Relaxed structures: Pnma SrZnO2(101) on F-43m InSb(100)

2 cells of SrZnO2(101) on 4 of InSb(100), with [010] along [001]; the film is strained by +2.7% and −2.1% in the plane and −0.6% along its normal. The learned potential PET-MAD placed the film on the substrate, for up to three pairs of terminations. DFT then relaxed up to 6 Å on each side of the interface, with the rest of the substrate held and the rest of the film rigid, and the same atoms of each slab alone.

The interface (28 In, 64 O, 28 Sb, 32 Sr and 32 Zn atoms), relaxed in r2SCAN+rVV10:
184
Lattice="4.6157 4.6157 0 -9.2313 9.2313 0 0 0 56" pbc="T T F"
Sb -0.364 2.307 7.344
Sb -4.979 6.922 7.344
Sb 0.401 6.923 7.346
Sb -4.214 11.539 7.346
In -2.288 6.902 7.369
In -6.904 11.518 7.369
In -4.61 4.614 9.041
In 0.002 4.613 9.039
In -9.226 9.23 9.041
In -4.613 9.229 9.039
Sb -2.303 4.629 10.698
Sb 2.312 4.602 10.695
Sb -6.919 9.244 10.698
Sb -2.304 9.218 10.695
In -2.308 2.308 12.311
In 2.308 2.308 12.311
In -6.923 6.923 12.311
In -2.308 6.924 12.311
Sb 0 2.308 13.943
Sb -4.616 6.923 13.943
Sb 0 6.923 13.943
Sb -4.616 11.539 13.943
In 0 0 15.575
In -4.616 4.616 15.575
In 0 4.616 15.575
In -4.616 9.231 15.575
Sb -2.308 4.616 17.207
Sb 2.308 4.616 17.207
Sb -6.923 9.231 17.207
Sb -2.308 9.231 17.207
In -2.308 2.308 18.839
In 2.308 2.308 18.839
In -6.923 6.923 18.839
In -2.308 6.924 18.839
Sb 0 2.308 20.471
Sb -4.616 6.923 20.471
Sb 0 6.923 20.471
Sb -4.616 11.539 20.471
In 0 0 22.103
In -4.616 4.616 22.103
In 0 4.616 22.103
In -4.616 9.231 22.103
Sb 2.292 4.624 23.676
Sb -6.923 9.137 23.718
Sb -2.313 9.276 23.748
Sb -2.283 4.628 23.762
In 2.215 2.277 25.195
In -2.236 2.265 25.341
In -2.356 6.975 25.375
In -6.815 6.904 25.497
Sb -4.76 11.81 26.789
Sb 0.063 7.241 26.918
Sb 0.096 1.978 27.072
Sb -4.537 6.771 27.202
In 0.024 4.63 27.921
In -4.952 9.381 28.233
Zn -7.936 9.943 29.228
Zn -5.494 12.229 29.239
O -6.444 8.692 29.737
Sr -3.117 4.985 29.848
O -4.253 10.667 29.907
O -0.577 4.843 29.999
Sr -0.77 7.337 30.05
O 2.003 2.417 30.058
O 4.299 4.643 30.18
Zn -5.244 7.207 30.442
O 1.657 7.24 30.443
O -3.247 7.541 30.484
O -0.925 9.843 30.513
Zn -2.864 9.515 30.581
Sr -0.459 2.45 30.975
Sr 1.925 4.736 31.08
Sr -3.51 12.435 31.732
Sr -5.825 10.142 31.793
Zn 1.331 7.604 32.339
O -5.684 7.665 32.433
O -2.915 4.941 32.484
Zn -1.04 5.318 32.506
O -3.338 9.974 32.506
O -0.622 7.2 32.568
O 0.284 4.018 32.928
O -8.113 10.124 32.897
O -5.826 12.446 32.896
O 2.622 6.318 33.026
Sr -3.171 7.464 33.047
Sr -0.811 9.742 33.076
Zn 1.679 2.622 33.575
Zn 4.005 4.941 33.575
Zn -5.96 7.947 34.351
Zn -3.635 10.253 34.388
Sr -1.148 3.145 34.91
Sr 1.16 5.453 34.91
O -4.557 6.556 34.966
O -2.249 8.864 34.966
O -5.351 9.654 35.121
O -3.043 11.962 35.121
O 1.395 2.914 35.475
O 3.703 5.222 35.475
O -1.332 5.662 35.515
O 0.976 7.97 35.515
Zn -3.262 5.286 35.679
Zn -0.954 7.594 35.679
Sr -7.682 9.689 36.189
Sr -5.374 11.997 36.189
Sr -3.867 8.178 36.894
Sr -1.559 10.486 36.894
Zn 0.941 3.348 37.406
Zn 3.248 5.655 37.406
O -0.987 2.972 37.566
O 1.321 5.279 37.566
O -3.713 5.721 37.61
O -1.405 8.028 37.61
O -6.196 8.209 37.971
O -3.889 10.516 37.971
O -6.993 11.308 38.114
O -4.685 13.616 38.114
Sr -1.169 5.49 38.174
Sr 1.139 7.798 38.174
Zn -5.617 9.939 38.703
Zn -3.31 12.246 38.703
Zn -4.019 6.012 39.508
Zn -1.711 8.319 39.508
Sr 0.767 1.23 40.035
Sr 3.075 3.538 40.035
O -2.642 4.64 40.091
O -0.334 6.948 40.091
O -3.436 7.738 40.247
O -1.128 10.046 40.247
O 0.583 3.747 40.641
O 2.891 6.054 40.641
O -5.921 10.23 40.601
O -3.613 12.538 40.601
Zn -1.347 3.371 40.804
Zn 0.961 5.679 40.804
Sr -5.766 7.774 41.314
Sr -3.458 10.082 41.314
Sr -1.952 6.263 42.02
Sr 0.356 8.571 42.02
Zn -6.375 10.664 42.531
Zn -4.068 12.971 42.531
O 0.928 1.056 42.692
O 3.236 3.364 42.692
O -1.798 3.805 42.736
O 0.51 6.113 42.736
O -4.281 6.293 43.096
O -1.973 8.601 43.096
O -5.078 9.393 43.239
O -2.77 11.701 43.239
Sr 0.746 3.575 43.299
Sr 3.054 5.883 43.299
Zn -3.702 8.023 43.828
Zn -1.394 10.331 43.828
Zn -2.047 4.055 44.672
Zn 0.261 6.363 44.672
O -0.675 2.686 45.235
O 1.633 4.994 45.235
Sr -6.493 8.501 45.154
Sr -4.186 10.808 45.154
O -1.469 5.786 45.361
O 0.839 8.094 45.361
O -4.028 8.342 45.703
O -1.72 10.65 45.703
O -6.678 10.993 45.687
O -4.37 13.301 45.687
Zn 0.612 1.395 45.868
Zn 2.92 3.703 45.868
Sr -3.864 5.876 46.304
Sr -1.556 8.184 46.304
Sr 0.122 4.197 47.26
Sr 2.43 6.505 47.26
O 0.304 1.704 47.839
O 2.612 4.011 47.839
Zn -4.351 8.665 47.783
Zn -2.043 10.972 47.783
O -6.341 8.348 47.885
O -4.033 10.656 47.885
O -3.024 7.344 48.11
O -0.716 9.652 48.11
Sr -6.546 10.864 48.185
Sr -4.238 13.172 48.185
O -2.228 4.241 48.338
O 0.08 6.549 48.338
Zn -1.773 6.095 48.662
Zn 0.535 8.402 48.662

The strained slab of Pnma SrZnO2(101) alone (64 O, 32 Sr and 32 Zn atoms), relaxed in r2SCAN+rVV10:
128
Lattice="4.6157 4.6157 0 -9.2313 9.2313 0 0 0 33.6" pbc="T T F"
Zn -7.864 9.86 7.245
Zn -5.556 12.168 7.245
O 1.822 2.483 7.565
O 4.13 4.791 7.565
Sr -3.096 5.096 7.721
Sr -0.788 7.404 7.721
O -6.617 8.616 7.804
O -4.309 10.924 7.804
O -3.297 7.603 8.03
O -0.989 9.911 8.03
O -0.712 5.019 8.055
Zn -5.293 7.29 8.143
O 1.596 7.327 8.055
Zn -2.985 9.598 8.143
Sr -0.531 2.529 8.654
Sr 1.777 4.837 8.654
Sr -5.774 10.079 9.622
Sr -3.466 12.387 9.622
Zn -1.024 5.332 10.03
Zn 1.284 7.639 10.03
O -2.966 4.966 10.199
O -0.658 7.274 10.199
O -5.615 7.612 10.207
O -3.307 9.92 10.207
O -8.175 10.172 10.533
O -5.867 12.48 10.533
O 0.267 4.038 10.658
O 2.575 6.346 10.658
Sr -3.145 7.451 10.752
Sr -0.837 9.759 10.752
Zn 1.638 2.666 11.236
Zn 3.946 4.974 11.236
Zn -5.927 7.921 12.1
Zn -3.619 10.229 12.1
Sr -1.152 3.147 12.602
Sr 1.156 5.455 12.602
O -4.561 6.557 12.658
O -2.253 8.865 12.658
O -5.354 9.655 12.813
O -3.047 11.963 12.813
O 1.391 2.916 13.167
O 3.699 5.224 13.167
O -1.336 5.663 13.207
O 0.972 7.971 13.207
Zn -3.265 5.288 13.371
Zn -0.958 7.596 13.371
Sr -7.685 9.691 13.881
Sr -5.377 11.999 13.881
Sr -3.871 8.18 14.586
Sr -1.563 10.488 14.586
Zn 0.937 3.349 15.097
Zn 3.245 5.657 15.097
O -0.991 2.973 15.258
O 1.317 5.281 15.258
O -3.717 5.722 15.302
O -1.409 8.03 15.302
O -6.2 8.21 15.662
O -3.892 10.518 15.662
O -6.997 11.31 15.806
O -4.689 13.618 15.806
Sr -1.173 5.492 15.866
Sr 1.135 7.8 15.866
Zn -5.621 9.94 16.395
Zn -3.313 12.248 16.395
Zn -4.023 6.013 17.199
Zn -1.715 8.321 17.199
Sr 0.764 1.232 17.727
Sr 3.071 3.539 17.727
O -2.645 4.642 17.783
O -0.337 6.95 17.783
O -3.439 7.74 17.938
O -1.131 10.048 17.938
O 0.579 3.748 18.332
O 2.887 6.056 18.332
O -5.925 10.232 18.293
O -3.617 12.54 18.293
Zn -1.35 3.372 18.496
Zn 0.958 5.68 18.496
Sr -5.77 7.776 19.006
Sr -3.462 10.084 19.006
Sr -1.955 6.264 19.711
Sr 0.353 8.572 19.711
Zn -6.379 10.665 20.223
Zn -4.071 12.973 20.223
O 0.924 1.058 20.384
O 3.232 3.366 20.384
O -1.802 3.807 20.427
O 0.506 6.115 20.427
O -4.285 6.295 20.788
O -1.977 8.603 20.788
O -5.081 9.395 20.931
O -2.773 11.702 20.931
Sr 0.743 3.576 20.991
Sr 3.05 5.884 20.991
Zn -3.706 8.025 21.52
Zn -1.398 10.333 21.52
Zn -2.051 4.057 22.364
Zn 0.257 6.364 22.364
Sr -6.497 8.502 22.846
Sr -4.189 10.81 22.846
O -0.679 2.688 22.927
O 1.629 4.996 22.927
O -1.473 5.787 23.053
O 0.835 8.095 23.053
O -4.031 8.344 23.395
O -1.724 10.651 23.395
O -6.681 10.995 23.379
O -4.373 13.302 23.379
Zn 0.608 1.397 23.56
Zn 2.916 3.704 23.56
Sr -3.868 5.878 23.996
Sr -1.56 8.185 23.996
Sr 0.118 4.199 24.952
Sr 2.426 6.506 24.952
O 0.3 1.705 25.53
O 2.608 4.013 25.53
Zn -4.354 8.666 25.475
Zn -2.046 10.974 25.475
O -6.344 8.35 25.577
O -4.036 10.658 25.577
O -3.027 7.346 25.802
O -0.719 9.654 25.802
Sr -6.55 10.866 25.876
Sr -4.242 13.174 25.876
O -2.232 4.243 26.03
O 0.076 6.551 26.03
Zn -1.777 6.096 26.354
Zn 0.531 8.404 26.354

The interface (28 In, 64 O, 28 Sb, 32 Sr and 32 Zn atoms), relaxed in r2SCAN+rVV10:
184
Lattice="4.6157 4.6157 0 -9.2313 9.2313 0 0 0 56" pbc="T T F"
Sb -0.364 2.307 7.514
Sb -4.979 6.922 7.514
In -2.288 6.902 7.539
Sb 0.401 6.923 7.516
In -6.904 11.518 7.539
Sb -4.214 11.539 7.516
In -4.61 4.614 9.211
In 0.002 4.613 9.209
In -9.226 9.23 9.211
In -4.613 9.229 9.209
Sb -2.303 4.629 10.868
Sb 2.312 4.602 10.865
Sb -6.919 9.244 10.868
Sb -2.304 9.218 10.865
In -2.308 2.308 12.481
In 2.308 2.308 12.481
In -6.923 6.923 12.481
In -2.308 6.924 12.481
Sb 0 2.308 14.113
Sb -4.616 6.923 14.113
Sb 0 6.923 14.113
Sb -4.616 11.539 14.113
In 0 0 15.745
In -4.616 4.616 15.745
In 0 4.616 15.745
In -4.616 9.231 15.745
Sb -2.308 4.616 17.377
Sb 2.308 4.616 17.377
Sb -6.923 9.231 17.377
Sb -2.308 9.231 17.377
In -2.308 2.308 19.009
In 2.308 2.308 19.009
In -6.923 6.923 19.009
In -2.308 6.924 19.009
Sb 0 2.308 20.641
Sb -4.616 6.923 20.641
Sb 0 6.923 20.641
Sb -4.616 11.539 20.641
In 0 0 22.273
In -4.616 4.616 22.273
In 0 4.616 22.273
In -4.616 9.231 22.273
Sb -2.31 4.551 23.924
Sb 2.294 4.726 23.895
Sb -2.311 9.157 23.884
Sb -6.912 9.279 23.87
In 2.171 2.4 25.449
In -6.807 6.908 25.386
In -2.339 6.849 25.544
In -2.291 2.318 25.705
Sb -4.585 11.934 26.861
Sb -4.639 6.578 27.243
Sb -0.099 7.031 27.235
Sb 0.056 2.099 27.308
In -4.645 9.304 27.699
In -0.063 4.546 28.756
Sr -7.631 9.602 29.708
Zn -0.479 7.33 29.816
O -5.12 9.499 29.972
Sr -5.249 11.964 29.982
Zn -2.879 5.04 30.116
O -2.816 11.847 30.183
O -2.377 6.876 30.314
O -1.433 3.813 30.365
O 0.673 5.82 30.455
O -0.035 9.096 30.547
Sr -4.952 7.039 30.639
O 1.643 2.749 30.657
Sr -2.551 9.338 30.703
O 4 5.034 30.791
Zn -0.248 2.323 31.021
Zn 2.104 4.644 31.076
Zn -5.399 9.773 32.021
Zn -3.065 12.119 32.076
Sr 1.606 7.404 32.417
Sr -0.663 5.095 32.507
O -4.046 8.48 32.541
O -1.738 10.779 32.613
O -4.875 11.557 32.611
O -7.154 9.287 32.651
O -0.511 2.599 32.974
O 1.833 4.895 33.011
O -3.114 5.245 33.112
Zn -2.748 7.174 33.214
O -0.823 7.55 33.151
Zn -0.426 9.476 33.208
Sr 4.297 4.739 33.628
Sr 1.991 2.417 33.657
Sr -5.654 7.769 34.52
Sr -3.347 10.078 34.514
Zn -0.863 2.954 34.942
Zn 1.445 5.262 34.942
O -0.483 4.886 35.103
O 1.825 7.194 35.103
O -3.209 7.635 35.147
O -0.901 9.943 35.147
O -5.692 10.123 35.507
O -3.384 12.431 35.507
O 0.435 1.683 35.65
O 2.743 3.991 35.65
Sr -2.973 5.096 35.71
Sr -0.665 7.404 35.71
Zn -7.421 9.545 36.24
Zn -5.113 11.853 36.24
Zn -3.515 7.926 37.044
Zn -1.207 10.234 37.044
Sr 1.271 3.144 37.572
Sr 3.579 5.452 37.572
O -2.137 6.555 37.628
O 0.171 8.862 37.628
O -5.239 7.345 37.783
O -2.931 9.653 37.783
O -7.725 9.836 38.137
O -5.417 12.144 38.137
O -1.22 3.353 38.177
O 1.087 5.661 38.177
Zn -0.842 5.285 38.341
Zn 1.466 7.593 38.341
Sr -5.262 9.688 38.851
Sr -2.954 11.996 38.851
Sr -3.755 5.869 39.556
Sr -1.447 8.177 39.556
Zn -8.179 10.27 40.067
Zn -5.871 12.578 40.067
O 1.432 2.97 40.228
O 3.74 5.278 40.228
O -1.294 5.719 40.272
O 1.014 8.027 40.272
O -3.777 8.207 40.632
O -1.469 10.515 40.632
Sr -1.057 3.181 40.836
Sr 1.25 5.489 40.836
O -6.881 8.999 40.776
O -4.573 11.307 40.776
Zn -5.506 7.63 41.365
Zn -3.198 9.938 41.365
Zn -1.6 6.011 42.169
Zn 0.708 8.318 42.169
Sr -6.044 10.46 42.697
Sr -3.737 12.768 42.697
O -0.222 4.639 42.753
O 2.086 6.947 42.753
O -3.324 5.429 42.908
O -1.016 7.737 42.908
O 0.695 1.438 43.302
O 3.003 3.745 43.302
O -5.81 7.921 43.262
O -3.502 10.229 43.262
Zn 1.073 3.37 43.466
Zn 3.381 5.677 43.466
Sr -3.364 7.789 43.914
Sr -1.056 10.096 43.914
Sr -1.759 3.88 44.776
Sr 0.549 6.188 44.776
Zn -6.245 8.362 45.209
Zn -3.938 10.67 45.209
O -5.837 10.263 45.311
O -3.529 12.57 45.311
O 0.651 3.779 45.41
O 2.959 6.087 45.41
Sr 0.873 1.252 45.896
Sr 3.181 3.559 45.896
O -1.825 6.254 45.851
O -4.949 7.069 45.858
O 0.483 8.562 45.851
O -2.641 9.377 45.858
Zn -3.631 5.752 46.385
Zn -1.323 8.059 46.385
Zn 0.538 3.891 47.476
Zn 2.846 6.199 47.476
O 1.873 2.559 47.707
O 4.181 4.867 47.707
Sr -4.042 8.473 47.849
Sr -1.734 10.781 47.849
O -1.387 3.507 47.864
O 0.921 5.815 47.864
O -3.843 5.964 48.336
O -1.536 8.272 48.336
O -6.523 8.646 48.336
Zn -6.136 10.566 48.326
O -4.215 10.954 48.336
Zn -3.828 12.874 48.326
Sr -1.425 5.856 48.49
Sr 0.883 8.164 48.49

The strained slab of Pnma SrZnO2(101) alone (64 O, 32 Sr and 32 Zn atoms), relaxed in r2SCAN+rVV10:
128
Lattice="4.6157 4.6157 0 -9.2313 9.2313 0 0 0 32" pbc="T T F"
Sr -7.593 9.696 6.746
Sr -5.285 12.004 6.747
Zn -2.896 4.998 6.888
O -2.506 6.916 6.854
Zn -0.589 7.306 6.889
O -0.198 9.224 6.854
O -5.175 9.586 6.869
O -2.867 11.894 6.869
O 1.587 2.822 7.319
O 3.895 5.13 7.319
Sr -4.981 7.085 7.37
Sr -2.673 9.393 7.37
O -1.671 3.774 7.5
O 0.636 6.082 7.5
Zn -0.335 2.436 7.726
Zn 1.972 4.744 7.726
Zn -5.388 9.8 8.826
Zn -3.08 12.108 8.826
Sr -0.664 5.072 9.313
Sr 1.644 7.38 9.313
O -4.069 8.483 9.343
O -7.206 9.31 9.343
O -1.761 10.791 9.343
O -4.898 11.618 9.342
O -0.441 2.539 9.788
O 1.867 4.847 9.788
O -3.185 5.29 9.88
O -0.877 7.598 9.88
Zn -2.776 7.19 10.008
Zn -0.468 9.498 10.008
Sr 1.97 2.439 10.434
Sr 4.278 4.747 10.435
Sr -5.658 7.767 11.306
Sr -3.35 10.075 11.305
Zn -0.866 2.95 11.736
Zn 1.442 5.258 11.736
O -0.486 4.882 11.897
O 1.821 7.189 11.897
O -3.212 7.63 11.941
O -0.904 9.938 11.941
O -5.695 10.119 12.301
O -3.388 12.426 12.301
O 0.431 1.679 12.444
O 2.739 3.987 12.444
Sr -2.976 5.092 12.505
Sr -0.668 7.4 12.505
Zn -7.424 9.541 13.034
Zn -5.117 11.849 13.034
Zn -3.518 7.922 13.838
Zn -1.21 10.229 13.838
Sr 1.268 3.14 14.366
Sr 3.576 5.448 14.366
O -2.141 6.55 14.422
O 0.167 8.858 14.422
O -5.242 7.341 14.577
O -2.935 9.648 14.577
O -7.728 9.832 14.931
O -5.42 12.14 14.931
O -1.224 3.349 14.971
O 1.084 5.657 14.971
Zn -0.845 5.281 15.135
Zn 1.462 7.589 15.135
Sr -5.265 9.684 15.645
Sr -2.957 11.992 15.645
Sr -3.759 5.865 16.35
Sr -1.451 8.173 16.35
Zn -8.182 10.266 16.862
Zn -5.874 12.573 16.862
O 1.429 2.966 17.022
O 3.737 5.274 17.022
O -1.297 5.715 17.066
O 1.011 8.023 17.066
O -3.78 8.203 17.427
O -1.472 10.511 17.427
Sr -1.061 3.177 17.63
Sr 1.247 5.485 17.63
O -6.885 8.995 17.57
O -4.577 11.303 17.57
Zn -5.509 7.625 18.159
Zn -3.201 9.933 18.159
Zn -1.603 6.006 18.964
Zn 0.705 8.314 18.964
O -0.225 4.635 19.547
O 2.083 6.943 19.547
Sr -6.048 10.456 19.491
Sr -3.74 12.764 19.491
O -3.327 5.425 19.703
O -1.019 7.733 19.703
O 0.692 1.433 20.096
O 2.999 3.741 20.096
O -5.813 7.917 20.057
O -3.505 10.225 20.057
Zn 1.07 3.365 20.26
Zn 3.378 5.673 20.26
Sr -3.367 7.784 20.708
Sr -1.059 10.092 20.708
Sr -1.763 3.876 21.57
Sr 0.545 6.184 21.57
Zn -6.249 8.358 22.004
Zn -3.941 10.665 22.004
O -5.841 10.258 22.105
O -3.533 12.566 22.105
O 0.648 3.775 22.204
O 2.955 6.083 22.204
O -1.828 6.25 22.645
O 0.48 8.557 22.645
Sr 0.87 1.247 22.69
Sr 3.177 3.555 22.69
O -4.952 7.065 22.653
O -2.645 9.373 22.653
Zn -3.634 5.747 23.179
Zn -1.326 8.055 23.179
Zn 0.534 3.887 24.27
Zn 2.842 6.195 24.27
O 1.869 2.555 24.501
O 4.177 4.863 24.501
Sr -4.045 8.469 24.643
Sr -1.737 10.777 24.643
O -1.39 3.503 24.659
O 0.918 5.811 24.659
O -3.847 5.96 25.131
O -1.539 8.267 25.131
O -6.526 8.642 25.13
Zn -6.139 10.562 25.12
O -4.218 10.95 25.13
Zn -3.832 12.87 25.12
Sr -1.429 5.851 25.285
Sr 0.879 8.159 25.285

The interface (28 In, 64 O, 28 Sb, 32 Sr and 32 Zn atoms), relaxed in r2SCAN+rVV10:
184
Lattice="4.6157 4.6157 0 -9.2313 9.2313 0 0 0 57.6" pbc="T T F"
Sb 0.006 2.305 7.129
Sb -4.61 6.92 7.129
In 0.005 0.554 9.236
In 0.006 4.045 9.241
In -4.611 5.17 9.236
In -4.609 8.661 9.241
Sb -2.301 4.619 10.765
Sb 2.311 4.62 10.767
Sb -6.917 9.235 10.765
Sb -2.305 9.236 10.767
In -2.288 6.929 12.425
In 2.287 6.929 12.424
In -6.903 11.545 12.425
In -2.329 11.545 12.424
Sb 0 2.308 14.047
Sb -4.616 6.923 14.047
Sb 0 6.923 14.047
Sb -4.616 11.539 14.047
In 0 0 15.679
In -4.616 4.616 15.679
In 0 4.616 15.679
In -4.616 9.231 15.679
Sb -2.308 4.616 17.311
Sb 2.308 4.616 17.311
Sb -6.923 9.231 17.311
Sb -2.308 9.231 17.311
In -2.308 2.308 18.943
In 2.308 2.308 18.943
In -6.923 6.923 18.943
In -2.308 6.924 18.943
Sb 0 2.308 20.575
Sb -4.616 6.923 20.575
Sb 0 6.923 20.575
Sb -4.616 11.539 20.575
In 0 0 22.207
In -4.616 4.616 22.207
In 0 4.616 22.207
In -4.616 9.231 22.207
Sb -2.308 4.616 23.839
Sb 2.308 4.616 23.839
Sb -6.923 9.231 23.839
Sb -2.308 9.231 23.839
In -6.929 11.519 25.415
In -2.324 2.33 25.482
In -6.902 6.949 25.488
In -2.273 6.901 25.473
Sb 0.033 2.256 27.032
Sb -4.593 6.771 27.116
Sb -4.662 11.634 27.076
Sb -0.012 7.012 27.181
In -4.606 9.215 28.511
In 0.325 4.596 28.617
In 4.13 4.648 28.815
In -0.856 9.255 28.925
Sb -7.139 9.857 30.022
Sb -2.768 3.876 30.187
Zn 2.671 5.848 30.788
Zn 0.216 3.761 31.021
O -1.685 4.996 31.547
Sr -2.468 11.08 31.618
O 0.96 7.599 31.756
Sr -4.65 8.711 31.927
O -0.494 2.159 31.955
O 1.805 4.502 32.01
O -7.149 8.926 31.969
O -4.607 6.241 32.324
O -2.263 8.481 32.348
O -4.759 11.138 32.294
Zn -2.611 6.517 32.352
Zn -0.353 8.902 32.421
Sr 1.919 2.147 32.94
Sr 4.212 4.395 32.892
Sr 0.385 5.909 33.545
Sr -1.944 3.566 33.651
Zn -4.431 10.793 34.193
O -2.076 6.064 34.282
Zn -6.738 8.425 34.316
O 0.191 8.389 34.329
O -2.487 11.156 34.332
O -4.853 8.84 34.413
O 0.368 3.61 34.73
O 2.66 5.932 34.761
O -8.05 9.725 34.793
Sr -4.616 6.29 34.918
Sr -2.329 8.624 34.929
O -5.747 12.063 34.875
Zn -0.214 1.884 35.432
Zn 2.088 4.203 35.437
Zn -1.803 5.793 36.201
Zn 0.493 8.097 36.222
O -3.199 7.185 36.815
O -0.891 9.493 36.815
Sr -6.61 10.594 36.759
Sr -4.302 12.902 36.759
O -2.409 4.084 36.97
O -0.101 6.391 36.97
O 0.083 1.598 37.324
O 2.39 3.906 37.324
O -6.401 8.102 37.364
O -4.093 10.41 37.364
Zn -4.469 8.48 37.528
Zn -2.161 10.788 37.528
Sr -0.066 4.061 38.038
Sr 2.242 6.369 38.038
Sr -3.885 5.567 38.743
Sr -1.577 7.875 38.743
Zn 0.516 1.144 39.255
Zn 2.824 3.452 39.255
O -6.783 10.755 39.415
O -4.476 13.063 39.415
O -4.035 8.029 39.459
O -1.727 10.337 39.459
O -1.546 5.546 39.82
O 0.761 7.854 39.82
O -0.755 2.441 39.963
O 1.553 4.749 39.963
Sr -6.573 8.265 40.023
Sr -4.265 10.573 40.023
Zn -2.124 3.817 40.552
Zn 0.183 6.125 40.552
Zn -3.744 7.723 41.357
Zn -1.436 10.031 41.357
Sr 0.706 3.278 41.884
Sr 3.014 5.586 41.884
O -5.115 9.101 41.94
O -2.807 11.409 41.94
O -4.324 5.999 42.096
O -2.017 8.307 42.096
O -1.833 3.513 42.45
O 0.475 5.821 42.45
O -8.316 10.018 42.489
O -6.009 12.325 42.489
Zn -6.384 10.396 42.653
Zn -4.076 12.704 42.653
Sr -1.981 5.976 43.163
Sr 0.327 8.284 43.163
Sr -5.8 7.483 43.868
Sr -3.492 9.791 43.868
Zn -1.399 3.059 44.38
Zn 0.908 5.367 44.38
O 0.533 3.439 44.541
O 2.84 5.747 44.541
O -5.95 9.944 44.584
O -3.642 12.252 44.584
O -3.462 7.461 44.945
O -1.154 9.769 44.945
Sr 0.743 0.949 45.148
Sr 3.051 3.257 45.148
O -2.67 4.357 45.088
O -0.362 6.665 45.088
Zn -4.04 5.732 45.677
Zn -1.732 8.04 45.677
Zn -5.7 9.695 46.521
Zn -3.392 12.003 46.521
Sr -1.255 5.249 47.003
Sr 1.053 7.557 47.003
O -7.069 11.067 47.084
O -4.761 13.375 47.084
O -6.277 7.965 47.21
O -3.969 10.273 47.21
O -1.07 2.757 47.536
O 1.238 5.065 47.536
O -3.721 5.407 47.552
O -1.413 7.715 47.552
Zn 0.871 3.123 47.717
Zn 3.179 5.431 47.717
Sr -3.879 7.878 48.153
Sr -1.571 10.186 48.153
Sr -7.866 9.556 49.109
Sr -5.558 11.864 49.109
Zn -3.398 5.084 49.632
Zn -1.09 7.392 49.632
O 1.18 2.815 49.688
O 3.488 5.123 49.688
O -1.407 5.402 49.734
O 0.901 7.71 49.734
Sr -1.198 2.888 50.034
Sr 1.109 5.196 50.034
O -4.719 6.411 49.959
O -2.411 8.719 49.959
O -5.514 9.514 50.187
O -3.206 11.822 50.187
Zn -5.968 7.661 50.511
Zn -3.661 9.969 50.511
